Relaxed crystal structures

NaMnBr3 (R-3), relaxed in r2SCAN+U:
{"group": "R-3", "cell": {"a": 6.978, "c": 19.777}, "sites": [["Na", "6c", 0, 0, 0.1489], ["Mn", "6c", 0, 0, 0.3386], ["Br", "18f", 0.0086, 0.3673, 0.9221]]}

NaMnCrBr6 (R3), relaxed in r2SCAN+U:
{"group": "R3", "cell": {"a": 6.859, "c": 17.953}, "sites": [["Na", "3a", 0, 0, 0.31], ["Cr", "3a", 0, 0, 0.0045], ["Mn", "3a", 0, 0, 0.5044], ["Br", "9b", 0.2907, 0.321, 0.0841], ["Br", "9b", 0.7222, 0.684, 0.9191]]}

Rb2NaMnBr6 (I4/m), relaxed in r2SCAN+U:
{"group": "I4/m", "cell": {"a": 7.452, "c": 11.429}, "sites": [["Rb", "4d", 0, 0.5, 0.25], ["Na", "2b", 0, 0, 0.5], ["Mn", "2a", 0, 0, 0], ["Br", "8h", 0.2838, 0.1761, 0], ["Br", "4e", 0, 0, 0.2462]]}

MnBr3 (R-3c), relaxed in r2SCAN+U:
{"group": "R-3c", "cell": {"a": 6.552, "c": 17.494}, "sites": [["Mn", "6b", 0, 0, 0], ["Br", "18e", 0.3484, 0, 0.25]]}

NaMnCrBr6 (F-43m), relaxed in r2SCAN+U:
{"group": "F-43m", "cell": {"a": 10.343}, "sites": [["Na", "4c", 0.25, 0.25, 0.25], ["Cr", "4a", 0, 0, 0], ["Mn", "4b", 0.5, 0.5, 0.5], ["Br", "24f", 0.2445, 0, 0]]}

Cs2NaMnBr6 (C2/m), relaxed in r2SCAN+U:
{"group": "C2/m", "cell": {"a": 13.311, "b": 7.522, "c": 6.913, "beta": 93.96}, "sites": [["Cs", "4i", 0.3242, 0, 0.7625], ["Na", "2c", 0, 0, 0.5], ["Mn", "2a", 0, 0, 0], ["Br", "4i", 0.1704, 0, 0.2628], ["Br", "8j", 0.9221, 0.2385, 0.1971]]}
